Relaxed structures: Im-3m Ta(100) on P4/nmm ThOTe(001)

8 cells of Ta(100) on 5 of ThOTe(001), with [011] along [120]; the film is strained by −0.9% and −0.9% in the plane and +1.3% along its normal. The learned potential PET-MAD placed the film on the substrate, for up to three pairs of terminations. DFT then relaxed up to 6 Å on each side of the interface, with the rest of the substrate held and the rest of the film rigid, and the same atoms of each slab alone.

The interface (O30Ta56Te30Th30), relaxed in r2SCAN+rVV10:
146
Lattice="4.1307 8.2614 0 -8.2614 4.1307 0 0 0 46.08" pbc="T T F"
Te -6.199 4.131 6.596
Te -2.068 4.131 6.596
Te 2.063 4.131 6.596
Te -2.068 8.262 6.596
Te 2.063 8.262 6.596
Th -0.004 2.065 8.147
Th -4.135 6.196 8.147
Th -0.004 6.196 8.147
Th -4.135 10.326 8.147
Th -0.004 10.326 8.147
O 0 -0.001 9.388
O -2.066 2.066 9.389
O -4.131 4.13 9.388
O 0 4.13 9.388
O -6.197 6.196 9.389
O -2.066 6.196 9.389
O 2.065 6.196 9.389
O -4.131 8.261 9.388
O 0 8.261 9.388
O -2.066 10.327 9.389
Th -6.199 4.132 10.656
Th -2.068 4.132 10.656
Th 2.063 4.132 10.656
Th -2.068 8.262 10.656
Th 2.063 8.262 10.656
Te -4.131 2.065 12.124
Te 0 2.065 12.124
Te -4.131 6.196 12.124
Te 0 6.196 12.124
Te -4.131 10.327 12.124
Te -6.196 4.131 14.252
Te -2.065 4.131 14.252
Te 2.065 4.131 14.252
Te -2.065 8.261 14.252
Te 2.065 8.261 14.252
Th -4.131 2.065 15.741
Th 0 2.065 15.741
Th -4.131 6.196 15.741
Th 0 6.196 15.741
Th -4.131 10.327 15.741
O 0 0 17.021
O -2.065 2.065 17.021
O -4.131 4.131 17.021
O 0 4.131 17.021
O -6.196 6.196 17.021
O -2.065 6.196 17.021
O 2.065 6.196 17.021
O -4.131 8.261 17.021
O 0 8.261 17.021
O -2.065 10.327 17.021
Th -6.196 4.131 18.302
Th -2.065 4.131 18.302
Th 2.065 4.131 18.302
Th -2.065 8.261 18.302
Th 2.065 8.261 18.302
Te -4.131 2.065 19.791
Te 0 2.065 19.791
Te -4.131 6.196 19.791
Te 0 6.196 19.791
Te -4.131 10.327 19.791
Te -6.196 4.131 21.918
Te -2.065 4.131 21.918
Te 2.065 4.131 21.918
Te -2.065 8.261 21.918
Te 2.065 8.261 21.918
Th -0.009 2.071 23.36
Th -4.121 6.199 23.365
Th -0.006 6.191 23.363
Th -4.121 10.327 23.361
Th -0.005 10.321 23.365
O 0.006 4.137 24.605
O -2.054 10.332 24.627
O -2.068 2.036 24.702
O -4.137 4.152 24.703
O -6.182 6.2 24.696
O -2.095 6.201 24.711
O 2.057 6.208 24.684
O -4.131 8.242 24.705
O 0.015 8.259 24.703
O 4.116 8.251 24.692
Th -6.183 4.131 25.906
Th -2.062 4.128 25.946
Th 2.056 4.131 25.896
Th 2.062 8.249 25.932
Th -2.06 8.264 25.955
Te -4.117 2.148 27.434
Te 0.06 2.098 27.386
Te -0.084 6.128 27.401
Te -4.063 10.27 27.385
Te -4.213 6.21 27.83
Ta -1.555 2.245 29.633
Ta -5.067 3.971 29.621
Ta -2.12 5.107 29.566
Ta -6.522 6.944 29.636
Ta -3.311 8.396 29.6
Ta -0.426 9.055 29.774
Ta -4.432 11.3 29.931
Ta 0.843 6.153 29.998
Ta -7.43 5.105 31.34
Ta -4.332 6.125 31.311
Ta -0.237 4.03 31.372
Ta -1.329 7.128 31.425
Ta 1.805 8.276 31.386
Ta -5.377 9.16 31.36
Ta -2.293 10.302 31.381
Ta -3.353 3.074 31.45
Ta -1.273 2.021 33.045
Ta -5.387 4.088 33.034
Ta 0.804 6.122 33.015
Ta -6.433 7.132 33.005
Ta -3.353 8.201 33.031
Ta -0.267 9.205 33.046
Ta -4.359 11.316 32.992
Ta -2.307 5.123 33.055
Ta -3.341 3.037 34.696
Ta -0.243 4.07 34.696
Ta -7.472 5.102 34.696
Ta -4.374 6.135 34.696
Ta -1.276 7.168 34.696
Ta 1.822 8.2 34.696
Ta -5.406 9.233 34.696
Ta -2.308 10.266 34.696
Ta -1.277 2.004 36.391
Ta -5.408 4.069 36.391
Ta -2.31 5.102 36.391
Ta 0.788 6.134 36.391
Ta -6.44 7.167 36.391
Ta -3.342 8.2 36.391
Ta -0.244 9.232 36.391
Ta -4.375 11.298 36.391
Ta -3.345 3.037 38.069
Ta -0.246 4.069 38.069
Ta -7.475 5.102 38.069
Ta -4.377 6.135 38.069
Ta -1.279 7.168 38.069
Ta 1.819 8.2 38.069
Ta -5.41 9.233 38.069
Ta -2.312 10.266 38.069
Ta -1.281 2.006 39.535
Ta -5.412 4.071 39.535
Ta -2.314 5.104 39.535
Ta 0.784 6.136 39.535
Ta -6.445 7.169 39.535
Ta -3.347 8.202 39.535
Ta -0.249 9.234 39.535
Ta -4.379 11.3 39.535

The strained slab of Im-3m Ta(100) alone (Ta56), relaxed in r2SCAN+rVV10:
56
Lattice="4.1307 8.2614 0 -8.2614 4.1307 0 0 0 23.04" pbc="T T F"
Ta -1.291 1.993 6.677
Ta -5.421 4.059 6.677
Ta -2.323 5.091 6.677
Ta 0.775 6.124 6.677
Ta -6.454 7.157 6.677
Ta -3.356 8.189 6.677
Ta -0.258 9.222 6.677
Ta -4.389 11.287 6.677
Ta -3.354 3.025 8.161
Ta -0.256 4.058 8.161
Ta -7.485 5.09 8.161
Ta -4.387 6.123 8.161
Ta -1.289 7.156 8.161
Ta 1.809 8.188 8.161
Ta -5.42 9.221 8.161
Ta -2.322 10.254 8.161
Ta -1.288 1.992 9.806
Ta -5.418 4.057 9.806
Ta -2.32 5.09 9.806
Ta 0.778 6.122 9.806
Ta -6.451 7.155 9.806
Ta -3.353 8.188 9.806
Ta -0.255 9.22 9.806
Ta -4.386 11.286 9.806
Ta -3.353 3.024 11.516
Ta -0.254 4.057 11.516
Ta -7.483 5.09 11.516
Ta -4.385 6.122 11.516
Ta -1.287 7.155 11.516
Ta 1.811 8.188 11.516
Ta -5.418 9.22 11.516
Ta -2.32 10.253 11.516
Ta -1.289 1.991 13.212
Ta -5.419 4.056 13.212
Ta -2.321 5.089 13.212
Ta 0.777 6.122 13.212
Ta -6.452 7.154 13.212
Ta -3.354 8.187 13.212
Ta -0.256 9.22 13.212
Ta -4.387 11.285 13.212
Ta -3.356 3.024 14.89
Ta -0.258 4.057 14.89
Ta -7.487 5.089 14.89
Ta -4.389 6.122 14.89
Ta -1.291 7.155 14.89
Ta 1.807 8.187 14.89
Ta -5.421 9.22 14.89
Ta -2.323 10.253 14.89
Ta -1.293 1.993 16.356
Ta -5.423 4.058 16.356
Ta -2.325 5.091 16.356
Ta 0.773 6.123 16.356
Ta -6.456 7.156 16.356
Ta -3.358 8.189 16.356
Ta -0.26 9.222 16.356
Ta -4.391 11.287 16.356
